Relaxed point defects in Zn3Sn2O7 (Cmc21)

Each is one defect in a periodic cell, named by the atoms that it adds and removes. Nearby atoms may have rearranged, and its site needn't be the most stable one. Unless it was free, the lattice is the bulk crystal's, which may come from another functional.

O in place of one Zn atom (O57Sn16Zn23, charge -3, atomic moments summing to 0.9 μB), loosely relaxed in r2SCAN:
96
Lattice="0 -10.6542 0 9.3925 2.6635 -5.3122 9.3925 -2.6635 5.3122" pbc="T T T"
Zn 9.389 -1.39 -5.223
O 9.393 -3.361 -4.61
O 9.393 1.834 -4.483
O 7.753 -5.844 -4.313
O 11.038 -5.847 -4.323
O 7.906 -0.488 -4.278
O 10.882 -0.493 -4.289
O 6.774 -8.437 -3.388
O 12.016 -8.431 -3.401
O 6.809 -3.081 -3.411
O 11.988 -3.07 -3.431
O 5.446 -6.056 -2.898
O 13.34 -6.055 -2.901
O 5.501 -0.682 -2.931
O 13.283 -0.676 -2.934
Zn 9.391 -9.27 -2.577
Sn 7.423 -6.671 -2.529
Sn 11.361 -6.67 -2.534
Sn 7.416 -1.309 -2.493
Sn 11.369 -1.309 -2.498
Zn 9.388 -3.867 -2.446
Zn 5.447 -9.456 -2.268
Zn 13.331 -9.45 -2.267
Zn 5.516 -4.152 -2.312
Zn 13.257 -4.151 -2.314
O 9.394 -1.889 -2.159
O 9.394 -7.3 -1.986
O 7.923 -4.904 -1.626
O 10.875 -4.891 -1.645
O 7.981 0.468 -1.571
O 10.814 0.474 -1.583
O 2.703 0.295 -0.879
O 16.082 0.301 -0.868
O 2.59 -4.937 -0.771
O 16.199 -4.93 -0.754
O 6.829 -2.175 -0.769
O 11.966 -2.186 -0.785
O 6.943 -7.476 -0.714
O 11.852 -7.483 -0.729
O 5.524 -9.934 -0.288
O 13.262 -9.935 -0.289
O 3.899 -7.304 -0.277
O 14.887 -7.301 -0.271
O 5.519 -4.632 -0.317
O 13.266 -4.635 -0.317
O 3.867 -1.982 -0.242
O 14.915 -1.977 -0.237
Zn 9.38 -6.659 -0.007
O 9.393 -3.36 -0.038
Sn 7.415 -3.944 0.127
Sn 11.369 -3.947 0.121
Zn 9.389 -1.378 0.104
Sn 7.432 -9.283 0.173
Sn 11.352 -9.283 0.168
Sn 1.944 -6.697 0.192
Sn 16.84 -6.696 0.199
Sn 1.907 -1.28 0.193
Sn 16.876 -1.278 0.199
Zn 3.768 -9.192 0.393
Zn 15.01 -9.188 0.396
Zn 5.553 -6.526 0.383
Zn 13.226 -6.528 0.381
Zn 3.821 -3.864 0.399
Zn 14.955 -3.856 0.399
Zn 5.565 -1.201 0.449
Zn 13.207 -1.201 0.448
O 9.394 -8.592 0.688
O 7.996 -11.023 1.099
O 10.804 -11.034 1.081
O 8.089 -5.631 1.179
O 10.697 -5.642 1.161
O 6.783 -8.307 1.83
O 12.008 -8.305 1.821
O 6.78 -3.057 1.821
O 12.009 -3.054 1.809
O 9.394 -2.458 2.141
O 5.623 -11.363 2.389
O 13.162 -11.363 2.39
O 5.535 -5.949 2.36
O 13.247 -5.949 2.357
Zn 9.387 -4.354 2.497
Zn 9.389 -9.273 2.692
Sn 7.625 -12.053 2.897
Sn 11.159 -12.054 2.889
Sn 7.405 -6.658 2.867
Sn 11.375 -6.659 2.858
Zn 5.667 -9.489 3.049
Zn 13.116 -9.488 3.046
Zn 5.605 -4.036 3.113
Zn 13.172 -4.039 3.108
O 9.391 -7.307 3.358
O 7.844 -10.058 3.629
O 10.939 -10.058 3.619
O 7.959 -4.896 3.767
O 10.828 -4.892 3.754
O 9.393 -12.256 4.044

O in place of one Sn atom (O57Sn15Zn24, charge +2), loosely relaxed in r2SCAN:
96
Lattice="0 -10.6542 0 9.3925 2.6635 -5.3122 9.3925 -2.6635 5.3122" pbc="T T T"
O 9.413 -3.168 -4.832
O 9.423 2.03 -4.637
O 10.779 -5.716 -4.423
O 8.046 -0.35 -4.088
O 8.131 -5.697 -3.97
O 12.11 -2.912 -3.737
O 6.793 -8.475 -3.286
O 6.832 -3.108 -3.269
O 13.24 -0.644 -3.038
O 5.458 -6.012 -2.938
O 5.542 -0.693 -2.935
O 13.261 -6.099 -2.802
Zn 9.674 -5.305 -2.784
Zn 9.309 -9.122 -2.595
Sn 11.254 -1.322 -2.608
Zn 13.162 -9.463 -2.364
Sn 7.474 -1.343 -2.421
O 12.114 -6.768 -2.308
Sn 7.268 -6.729 -2.337
Zn 5.447 -4.108 -2.265
Zn 12.985 -3.964 -2.258
Zn 5.391 -9.482 -2.242
O 9.239 -7.256 -1.953
O 9.423 -1.856 -1.924
O 10.944 0.664 -1.851
O 11.078 -4.566 -1.828
O 8.119 -5.005 -1.419
O 8.039 0.441 -1.449
O 12.453 -7.526 -1.252
O 2.727 -5.051 -1.118
O 12.106 -2.285 -1.011
O 2.549 0.36 -0.983
O 16.347 -10.142 -0.577
O 16.288 -4.846 -0.645
O 6.953 -2.114 -0.565
O 6.752 -7.498 -0.54
O 13.222 -9.946 -0.404
O 3.849 -2.042 -0.427
O 3.762 -7.431 -0.292
O 5.528 -4.609 -0.294
O 13.276 -4.629 -0.341
O 14.92 -1.939 -0.327
O 5.446 -9.943 -0.249
O 14.992 -7.278 -0.195
Zn 18.628 -3.919 -0.081
Zn 18.684 -9.367 -0.029
Zn 9.27 -6.668 -0.033
Sn 1.853 -6.602 0.008
Zn 9.199 -1.352 -0.002
Sn 1.9 -1.336 0.025
Sn 11.244 -9.409 0.076
Sn 11.291 -3.924 0.085
Sn 7.367 -9.313 0.219
Sn 7.444 -3.977 0.2
Sn 16.906 -6.597 0.325
Zn 3.683 -3.92 0.312
Sn 16.804 -1.315 0.265
Zn 13.166 -1.229 0.319
Zn 3.566 -9.305 0.396
Zn 14.856 -9.187 0.394
Zn 5.322 -6.494 0.396
Zn 13.261 -6.479 0.405
Zn 14.916 -3.831 0.401
Zn 5.41 -1.178 0.375
O 9.398 -8.626 0.592
O 9.401 -3.294 0.682
O 10.903 -5.836 0.765
O 1.504 -3.195 0.821
O 10.865 -0.584 0.819
O 8.074 -5.673 1.248
O 8.13 -10.942 1.298
O 2.967 -11.059 1.506
O 12.094 -8.221 1.457
O 12.073 -2.974 1.683
O 6.926 -8.524 2.063
O 6.947 -3.214 2.059
O 13.218 -11.253 2.268
O 13.224 -5.945 2.308
O 5.58 -11.395 2.38
O 5.434 -6.105 2.376
Zn 9.178 -9.329 2.644
Sn 11.28 -6.651 2.638
Sn 11.291 -11.978 2.694
Zn 9.217 -4.007 2.651
Sn 7.449 -12.035 2.893
Sn 7.394 -6.678 2.871
Zn 13.043 -9.367 2.967
Zn 5.447 -4.162 3.007
Zn 13.159 -4.065 2.958
Zn 5.674 -9.566 3.17
O 9.403 -7.354 3.186
O 9.401 -2.036 3.289
O 10.887 -10.081 3.413
O 10.835 -4.824 3.497
O 8.093 -5.022 3.944
O 8.074 -10.339 3.973

O in place of one Sn atom (O57Sn15Zn24, charge +4), loosely relaxed in r2SCAN:
96
Lattice="0 -10.6542 0 9.3925 2.6635 -5.3122 9.3925 -2.6635 5.3122" pbc="T T T"
Zn 9.288 -6.747 -5.181
O 9.42 -3.284 -4.691
O 9.451 1.991 -4.653
O 8.182 -5.627 -3.958
O 8.151 -0.284 -3.92
O 12.119 -2.929 -3.743
O 6.852 -8.544 -3.233
O 6.984 -3.232 -3.157
O 13.231 -0.561 -3.051
O 5.526 -6.03 -2.959
O 12.967 -5.785 -2.868
O 5.534 -0.73 -2.94
Zn 9.147 -4.052 -2.717
Zn 9.217 1.329 -2.659
Sn 11.256 -1.332 -2.645
O 11.648 -6.044 -2.518
Sn 7.376 -6.731 -2.398
Sn 7.404 -1.363 -2.364
Zn 13.017 -9.301 -2.311
Zn 5.387 -4.138 -2.278
Zn 5.36 -9.483 -2.246
Zn 13.209 -3.792 -2.229
O 11.055 -4.885 -2.04
O 9.418 -2.11 -2.04
O 9.19 -7.519 -1.889
O 10.884 0.542 -1.875
O 8.228 -5.084 -1.292
O 8.123 0.264 -1.276
O 12.261 -7.836 -1.104
O 2.75 -5.065 -1.108
O 12.072 -2.402 -1.077
O 2.723 0.212 -1.132
O 6.824 -7.473 -0.557
O 16.395 -10.122 -0.516
O 16.336 -4.8 -0.542
O 3.877 -2.175 -0.494
O 6.975 -2.124 -0.486
O 13.243 -10.059 -0.422
O 13.238 -4.702 -0.377
O 5.441 -9.949 -0.259
O 3.84 -7.445 -0.327
O 5.556 -4.625 -0.305
O 14.902 -1.944 -0.314
O 14.909 -7.273 -0.224
Zn 9.216 -6.635 -0.126
Sn 11.24 -9.318 0.01
Sn 1.89 -6.637 -0.012
Zn 18.572 -3.967 -0.01
Sn 1.922 -1.393 0.005
Zn 9.186 -1.301 -0.004
Sn 11.342 -3.978 0.12
Sn 7.343 -9.285 0.245
Zn 13.043 -6.637 0.298
Sn 16.815 -6.636 0.28
Zn 3.707 -3.992 0.333
Sn 7.439 -3.991 0.257
Zn 13.101 -1.278 0.334
Sn 16.793 -1.34 0.28
Zn 3.514 -9.321 0.373
Zn 14.825 -9.197 0.377
Zn 5.394 -6.512 0.393
Zn 14.823 -3.851 0.401
Zn 5.303 -1.184 0.434
O 1.58 -8.57 0.555
O 9.379 -8.575 0.642
O 9.461 -3.283 0.615
O 10.916 -5.897 0.709
O 1.495 -3.242 0.778
O 10.884 -0.542 0.78
O 8.181 -5.644 1.326
O 3.074 -11.047 1.374
O 8.165 -10.875 1.378
O 12.092 -8.267 1.558
O 12.168 -2.919 1.608
O 6.748 -8.456 2.05
O 7.042 -3.216 2.136
O 13.222 -5.934 2.219
O 13.221 -11.24 2.263
O 5.562 -11.408 2.416
O 5.555 -5.951 2.354
Zn 9.2 -9.372 2.6
Sn 11.283 -11.967 2.686
Sn 11.258 -6.681 2.657
Zn 9.189 -4.017 2.669
Sn 7.46 -12.014 2.937
Sn 7.41 -6.682 2.904
Zn 13.106 -9.375 2.976
Zn 13.11 -4.067 2.983
Zn 5.448 -4.038 3.037
Zn 5.587 -9.569 3.149
O 9.394 -7.423 3.258
O 9.431 -2.029 3.318
O 10.887 -10.071 3.396
O 10.862 -4.82 3.425
O 8.004 -10.257 3.918
O 8.147 -5.084 4.036

O in place of one Sn atom (O57Sn15Zn24, charge -2), loosely relaxed in r2SCAN:
96
Lattice="0 -10.6542 0 9.3925 2.6635 -5.3122 9.3925 -2.6635 5.3122" pbc="T T T"
Zn 9.443 -6.743 -5.107
O 9.387 -3.285 -4.667
O 9.404 1.955 -4.666
O 10.919 -5.775 -4.422
O 10.832 -0.548 -4.382
O 8.029 -5.712 -4.166
O 7.966 -0.439 -4.241
O 11.929 -3.14 -3.466
O 6.782 -2.997 -3.456
O 6.763 -8.46 -3.401
O 5.475 -6.034 -2.983
O 13.242 -0.708 -3.03
O 5.53 -0.627 -2.962
O 13.286 -6.107 -2.738
Zn 9.346 -4.044 -2.714
Zn 9.457 -9.133 -2.64
Sn 11.322 -1.361 -2.568
Sn 7.367 -6.691 -2.469
Sn 7.43 -1.294 -2.47
Zn 13.161 -9.41 -2.358
Zn 5.6 -4.147 -2.265
Zn 13.175 -4.105 -2.265
Zn 5.427 -9.405 -2.181
O 9.183 -7.359 -1.967
O 12.065 -6.571 -1.985
O 9.388 -1.984 -2.014
O 10.907 0.532 -1.753
O 7.751 -4.787 -1.659
O 8.089 0.433 -1.55
O 10.436 -4.797 -1.387
O 12.447 -7.64 -1.076
O 2.582 0.313 -0.968
O 2.626 -4.991 -0.895
O 12.026 -2.244 -0.885
O 16.289 -4.88 -0.8
O 16.26 -10.194 -0.701
O 6.691 -7.554 -0.747
O 6.911 -2.143 -0.671
O 3.902 -2.073 -0.453
O 13.243 -9.986 -0.353
O 14.925 -1.979 -0.357
O 5.508 -9.944 -0.256
O 3.818 -7.416 -0.313
O 14.967 -7.282 -0.259
Zn 9.593 -6.416 -0.325
O 5.516 -4.644 -0.257
O 13.28 -4.593 -0.321
Zn 9.26 -1.358 -0.027
Sn 11.313 -9.368 0.098
Sn 7.434 -9.265 0.123
Sn 1.924 -6.683 0.082
Sn 11.326 -3.934 0.119
Sn 1.98 -1.396 0.061
Sn 16.853 -6.634 0.19
Sn 7.435 -3.982 0.184
Sn 16.812 -1.321 0.189
Zn 3.8 -3.893 0.32
Zn 13.226 -1.22 0.337
Zn 14.891 -9.186 0.362
Zn 5.414 -6.554 0.354
Zn 13.254 -6.471 0.409
Zn 14.995 -3.874 0.366
Zn 5.429 -1.15 0.365
Zn 3.378 -9.359 0.617
O 9.439 -8.624 0.598
O 9.357 -3.256 0.743
O 11.02 -5.86 0.934
O 10.821 -0.529 0.912
O 8.134 -5.74 1.038
O 8.078 -10.982 1.177
O 2.831 -11.121 1.564
O 12.057 -8.358 1.675
O 11.962 -3.063 1.796
O 6.892 -8.439 1.906
O 6.87 -3.149 1.964
O 13.217 -11.322 2.279
O 5.531 -6.061 2.317
O 5.576 -11.384 2.359
O 13.304 -6.024 2.367
Zn 9.283 -9.328 2.561
Sn 11.359 -6.706 2.738
Zn 9.347 -3.941 2.675
Sn 11.306 -11.982 2.755
Sn 7.481 -6.657 2.751
Sn 7.463 -12.014 2.851
Zn 13.221 -4.101 2.948
Zn 13.154 -9.451 3.019
Zn 5.494 -4.155 2.997
Zn 5.693 -9.523 3.068
O 9.42 -7.363 3.271
O 9.392 -2 3.356
O 10.854 -10.105 3.493
O 10.793 -4.919 3.612
O 7.975 -10.212 3.76
O 8.025 -4.929 3.767
Zn 9.312 -6.673 5.251

O in place of one Sn atom (O57Sn15Zn24, charge -4), loosely relaxed in r2SCAN:
96
Lattice="0 -10.6542 0 9.3925 2.6635 -5.3122 9.3925 -2.6635 5.3122" pbc="T T T"
Zn 9.369 -6.689 -5.147
O 9.339 -3.25 -4.706
O 9.376 2.001 -4.675
O 10.789 -5.647 -4.329
O 10.73 -0.482 -4.33
O 7.907 -0.436 -4.227
O 7.972 -5.695 -4.137
O 12.007 -8.545 -3.629
O 11.935 -3.139 -3.507
O 6.686 -8.444 -3.386
O 6.843 -3.071 -3.399
O 13.24 -0.7 -3.062
O 5.489 -5.963 -3.039
O 5.516 -0.676 -3.013
Zn 9.279 -4.013 -2.76
Zn 9.634 -9.15 -2.675
Sn 11.339 -1.406 -2.581
Sn 7.427 -1.295 -2.468
Sn 7.297 -6.686 -2.415
Zn 13.156 -9.421 -2.319
Zn 12.465 -4.825 -2.303
Zn 5.568 -4.104 -2.251
Zn 5.393 -9.45 -2.195
O 9.381 -2.005 -2.05
O 9.057 -7.469 -1.972
O 10.946 0.434 -1.686
O 11.675 -6.777 -1.618
O 7.924 -4.885 -1.571
O 8.195 0.409 -1.582
O 10.627 -4.603 -1.525
O 12.403 -7.876 -0.944
O 2.497 -10.246 -0.812
O 16.296 -4.877 -0.807
O 2.525 -4.83 -0.833
O 11.974 -2.167 -0.814
O 16.285 -10.182 -0.701
O 6.899 -2.188 -0.693
O 6.65 -7.494 -0.648
Zn 9.931 -6.405 -0.641
O 3.717 -7.273 -0.502
O 5.689 -9.996 -0.364
O 14.933 -7.244 -0.356
O 3.893 -2.013 -0.425
O 14.927 -1.96 -0.359
O 13.313 -10.052 -0.296
O 5.541 -4.648 -0.326
O 13.226 -4.607 -0.34
Zn 18.652 -3.969 -0.068
Zn 9.305 -1.32 -0.059
Sn 7.541 -9.218 0.048
Sn 1.881 -6.607 0.029
Sn 1.937 -1.407 0.039
Sn 11.376 -9.403 0.141
Sn 16.815 -6.63 0.164
Sn 7.427 -4.035 0.199
Zn 14.943 -3.859 0.243
Sn 11.336 -3.849 0.176
Sn 16.801 -1.303 0.221
Zn 14.926 -9.146 0.314
Zn 13.208 -6.479 0.34
Zn 3.873 -3.902 0.301
Zn 5.492 -1.124 0.346
Zn 13.24 -1.246 0.387
O 9.519 -8.639 0.556
Zn 5.2 -6.929 0.645
O 9.388 -3.208 0.683
O 11.032 -5.808 0.909
Zn 3.065 -9.428 0.962
O 10.813 -0.517 0.991
O 8.071 -11 1.148
O 8.328 -5.583 1.189
O 12.032 -8.385 1.774
O 7.188 -8.492 1.935
O 4.367 -8.414 1.942
O 12.004 -3.022 1.867
O 6.883 -3.156 1.977
O 5.548 -11.375 2.342
O 13.202 -11.324 2.312
O 5.705 -5.974 2.264
O 13.29 -6.029 2.329
Zn 9.197 -9.306 2.531
Zn 9.279 -3.997 2.611
Sn 11.335 -6.688 2.717
Sn 7.532 -6.628 2.738
Sn 7.456 -12.016 2.825
Sn 11.292 -11.954 2.829
Zn 5.649 -9.436 2.93
Zn 13.236 -4.143 2.95
Zn 13.227 -9.418 2.968
Zn 5.449 -4.205 2.984
O 9.44 -7.343 3.28
O 9.381 -2.034 3.33
O 10.715 -10.112 3.536
O 10.825 -4.862 3.555
O 7.987 -10.289 3.808
O 8.094 -4.959 3.878

O in place of one Sn atom (O57Sn15Zn24, charge +1, atomic moments summing to 0.9 μB), loosely relaxed in r2SCAN:
96
Lattice="0 -10.6542 0 9.3925 2.6635 -5.3122 9.3925 -2.6635 5.3122" pbc="T T T"
O 9.406 -3.167 -4.85
O 9.417 2.027 -4.638
O 10.878 -0.517 -4.469
O 10.768 -5.714 -4.42
O 8.026 -0.368 -4.113
O 8.117 -5.701 -3.993
O 12.084 -2.918 -3.715
O 6.781 -8.464 -3.307
O 6.833 -3.102 -3.28
O 13.242 -0.65 -3.033
O 5.456 -6.005 -2.937
O 5.539 -0.689 -2.935
O 13.262 -6.096 -2.793
Zn 9.679 -5.324 -2.783
Zn 9.325 -9.121 -2.597
Sn 11.26 -1.33 -2.608
Zn 13.163 -9.464 -2.369
Sn 7.474 -1.338 -2.427
O 12.123 -6.753 -2.289
Sn 7.275 -6.722 -2.35
Zn 5.455 -4.101 -2.26
Zn 13.01 -3.958 -2.253
Zn 5.394 -9.48 -2.239
O 9.241 -7.26 -1.957
O 9.422 -1.853 -1.929
O 11.072 -4.58 -1.804
O 10.937 0.657 -1.831
O 8.029 0.457 -1.471
O 8.117 -5.005 -1.431
O 12.456 -7.506 -1.248
O 2.704 -5.039 -1.101
O 12.098 -2.271 -0.989
O 2.534 0.368 -0.964
O 16.276 -4.863 -0.663
O 16.34 -10.146 -0.592
O 6.75 -7.504 -0.56
O 6.945 -2.119 -0.581
O 13.222 -9.941 -0.402
O 3.85 -2.037 -0.431
O 5.447 -9.947 -0.254
O 3.765 -7.422 -0.284
O 5.533 -4.615 -0.301
O 13.276 -4.625 -0.323
O 14.925 -1.939 -0.33
O 14.99 -7.285 -0.192
Zn 18.689 -9.367 -0.032
Zn 9.276 -6.666 -0.038
Sn 1.859 -6.601 0.02
Zn 9.213 -1.359 -0.007
Sn 1.907 -1.338 0.039
Sn 11.247 -9.415 0.09
Sn 11.301 -3.924 0.092
Sn 7.365 -9.313 0.212
Sn 7.447 -3.979 0.187
Sn 16.906 -6.603 0.318
Zn 3.709 -3.919 0.309
Sn 16.81 -1.315 0.252
Zn 13.187 -1.224 0.325
Zn 3.574 -9.303 0.398
Zn 14.86 -9.19 0.398
Zn 5.338 -6.503 0.402
Zn 13.278 -6.469 0.417
Zn 14.926 -3.832 0.4
Zn 5.411 -1.178 0.376
O 9.396 -8.629 0.591
O 9.401 -3.297 0.678
O 10.899 -5.838 0.78
O 10.851 -0.577 0.841
O 8.068 -5.677 1.232
O 8.115 -10.953 1.273
O 2.953 -11.059 1.522
O 12.092 -8.227 1.471
O 12.054 -2.99 1.707
O 6.916 -8.517 2.046
O 6.946 -3.213 2.045
O 13.216 -11.261 2.271
O 13.226 -5.952 2.318
O 5.576 -11.39 2.381
O 5.45 -6.093 2.373
Zn 9.191 -9.326 2.647
Sn 11.283 -6.653 2.65
Zn 9.228 -4.006 2.645
Sn 11.296 -11.981 2.704
Sn 7.447 -12.039 2.88
Sn 7.393 -6.677 2.863
Zn 13.061 -9.371 2.986
Zn 5.455 -4.16 3.003
Zn 13.164 -4.069 2.962
Zn 5.687 -9.561 3.174
O 9.397 -7.354 3.175
O 9.397 -2.036 3.287
O 10.878 -10.088 3.425
O 10.824 -4.835 3.515
O 8.054 -10.33 3.946
O 8.089 -5.018 3.926
Zn 9.251 -6.58 5.222

O in place of one Sn atom (O57Sn15Zn24, charge -1, atomic moments summing to 0.9 μB), loosely relaxed in r2SCAN:
96
Lattice="0 -10.6542 0 9.3925 2.6635 -5.3122 9.3925 -2.6635 5.3122" pbc="T T T"
Zn 9.444 -6.74 -5.093
O 9.391 -3.297 -4.666
O 9.418 1.962 -4.649
O 10.845 -0.54 -4.393
O 7.989 -0.43 -4.212
O 8.045 -5.708 -4.144
O 11.924 -3.123 -3.5
O 6.799 -8.473 -3.373
O 6.789 -3.026 -3.419
O 5.491 -6.028 -2.984
O 13.242 -0.72 -3.034
O 5.532 -0.64 -2.954
O 13.243 -6.076 -2.737
Zn 9.375 -4.061 -2.7
Zn 9.395 -9.154 -2.621
Sn 11.309 -1.358 -2.573
Sn 7.377 -6.689 -2.45
Sn 7.428 -1.31 -2.462
Zn 13.172 -9.462 -2.373
Zn 5.574 -4.146 -2.258
Zn 5.424 -9.414 -2.211
O 12.039 -6.669 -2.177
Zn 13.147 -4.016 -2.238
O 9.202 -7.365 -1.954
O 9.393 -2.003 -2.014
O 10.913 0.56 -1.77
O 7.823 -4.813 -1.616
O 8.093 0.397 -1.502
O 10.556 -4.843 -1.447
O 12.381 -7.509 -1.144
O 2.604 0.291 -0.999
O 2.634 -5.004 -0.926
O 12.05 -2.26 -0.912
O 16.286 -4.873 -0.767
O 16.259 -10.19 -0.679
O 6.701 -7.552 -0.729
O 6.932 -2.145 -0.646
O 13.219 -9.952 -0.387
O 3.895 -2.063 -0.416
O 5.481 -9.944 -0.257
O 3.834 -7.4 -0.336
O 14.941 -7.278 -0.251
Zn 9.564 -6.46 -0.292
O 5.515 -4.637 -0.266
O 13.271 -4.603 -0.332
O 14.924 -1.974 -0.347
Zn 9.202 -1.371 -0.017
Sn 11.274 -9.417 0.122
Sn 7.413 -9.267 0.141
Sn 1.925 -6.689 0.064
Sn 11.322 -3.931 0.118
Sn 1.971 -1.377 0.072
Sn 16.844 -6.635 0.213
Sn 7.43 -3.997 0.199
Sn 16.814 -1.323 0.201
Zn 3.783 -3.899 0.308
Zn 13.22 -1.218 0.326
Zn 14.879 -9.185 0.366
Zn 5.42 -6.547 0.362
Zn 13.264 -6.452 0.439
Zn 14.971 -3.869 0.377
Zn 5.447 -1.163 0.377
Zn 3.477 -9.332 0.483
O 9.428 -8.628 0.617
O 9.367 -3.281 0.723
O 1.574 -8.472 0.832
O 11.002 -5.849 0.928
O 10.806 -0.572 0.891
O 8.122 -5.749 1.067
O 8.065 -10.969 1.208
O 2.891 -11.089 1.565
O 12.085 -8.311 1.604
O 11.986 -3.048 1.777
O 6.864 -8.441 1.926
O 6.883 -3.153 1.978
O 13.215 -11.299 2.26
O 5.517 -6.06 2.327
O 5.572 -11.389 2.374
O 13.289 -5.998 2.382
Zn 9.255 -9.317 2.591
Sn 11.302 -11.98 2.743
Sn 11.344 -6.692 2.735
Zn 9.335 -3.945 2.668
Sn 7.464 -6.656 2.776
Sn 7.464 -12.018 2.87
Zn 13.154 -9.421 3.005
Zn 5.499 -4.155 3.005
Zn 13.21 -4.076 2.987
Zn 5.691 -9.537 3.085
O 9.412 -7.357 3.28
O 9.396 -2.004 3.352
O 10.867 -10.088 3.457
O 10.799 -4.899 3.61
O 7.953 -10.21 3.783
O 8.028 -4.931 3.789
Zn 9.309 -6.68 5.263

O in place of one Sn atom (O57Sn15Zn24, charge -3, atomic moments summing to 0.9 μB), loosely relaxed in r2SCAN:
96
Lattice="0 -10.6542 0 9.3925 2.6635 -5.3122 9.3925 -2.6635 5.3122" pbc="T T T"
Zn 9.37 -6.675 -5.137
O 9.346 -3.256 -4.704
O 9.4 2.011 -4.647
O 10.826 -5.667 -4.374
O 10.772 -0.479 -4.346
O 7.949 -0.421 -4.205
O 7.996 -5.681 -4.096
O 12.136 -8.471 -3.654
O 11.92 -3.121 -3.541
O 6.718 -8.459 -3.367
O 6.833 -3.091 -3.37
O 13.241 -0.726 -3.063
O 5.487 -5.974 -3.035
O 5.522 -0.685 -3.017
Zn 9.336 -4.095 -2.76
Zn 9.546 -9.15 -2.644
Sn 11.321 -1.398 -2.584
Sn 7.427 -1.318 -2.467
Sn 7.293 -6.691 -2.402
Zn 12.536 -4.671 -2.356
Zn 13.173 1.171 -2.366
Zn 5.388 -9.457 -2.215
Zn 5.539 -4.111 -2.241
O 9.389 -2.036 -2.052
O 9.054 -7.451 -1.91
O 11.589 -6.939 -1.812
O 10.96 0.492 -1.732
O 7.968 -4.907 -1.528
O 10.689 -4.716 -1.533
O 8.2 0.364 -1.532
O 12.28 -7.715 -0.921
O 2.555 -4.862 -0.869
O 2.545 0.39 -0.876
O 16.298 -4.863 -0.777
O 11.989 -2.193 -0.848
O 16.298 -10.174 -0.673
O 6.939 -2.172 -0.657
O 6.641 -7.507 -0.638
O 3.72 -7.311 -0.496
O 5.651 -9.996 -0.362
O 13.279 -9.987 -0.359
Zn 9.598 -6.424 -0.374
O 13.227 -4.623 -0.373
O 3.899 -2.024 -0.414
O 14.93 -1.943 -0.355
O 14.919 -7.249 -0.341
O 5.538 -4.636 -0.329
Zn 18.676 -3.967 -0.053
Zn 9.243 -1.341 -0.055
Sn 1.873 -6.613 -0.002
Sn 11.332 -9.403 0.139
Sn 7.504 -9.236 0.066
Sn 1.962 -1.377 0.066
Sn 16.81 -6.626 0.19
Sn 7.414 -4.036 0.216
Sn 11.33 -3.873 0.151
Zn 14.92 -3.841 0.241
Sn 16.813 -1.304 0.229
Zn 14.913 -9.151 0.319
Zn 3.856 -3.911 0.299
Zn 13.222 -1.214 0.338
Zn 13.26 -6.44 0.4
Zn 5.484 -1.128 0.353
O 9.492 -8.617 0.567
Zn 5.214 -6.918 0.64
O 9.387 -3.245 0.696
Zn 3.196 -9.355 0.79
O 11.027 -5.839 0.882
O 10.807 -0.539 0.938
O 8.298 -5.662 1.133
O 8.084 -10.979 1.192
O 12.07 -8.355 1.716
O 11.998 -3.03 1.835
O 7.177 -8.503 1.961
O 4.368 -8.399 1.967
O 6.904 -3.165 2
O 13.206 -11.313 2.267
O 5.705 -5.977 2.269
O 13.281 -5.999 2.347
O 5.561 -11.379 2.356
Zn 9.167 -9.312 2.55
Sn 11.335 -6.681 2.714
Zn 9.31 -3.953 2.651
Sn 7.459 -12.013 2.849
Sn 11.295 -11.951 2.788
Sn 7.525 -6.63 2.756
Zn 5.625 -9.443 2.95
Zn 13.209 -9.415 2.973
Zn 5.457 -4.211 2.986
Zn 13.222 -4.107 2.977
O 9.438 -7.334 3.289
O 9.393 -2.021 3.339
O 10.743 -10.093 3.481
O 10.838 -4.856 3.573
O 8 -10.299 3.855
O 8.101 -4.947 3.867
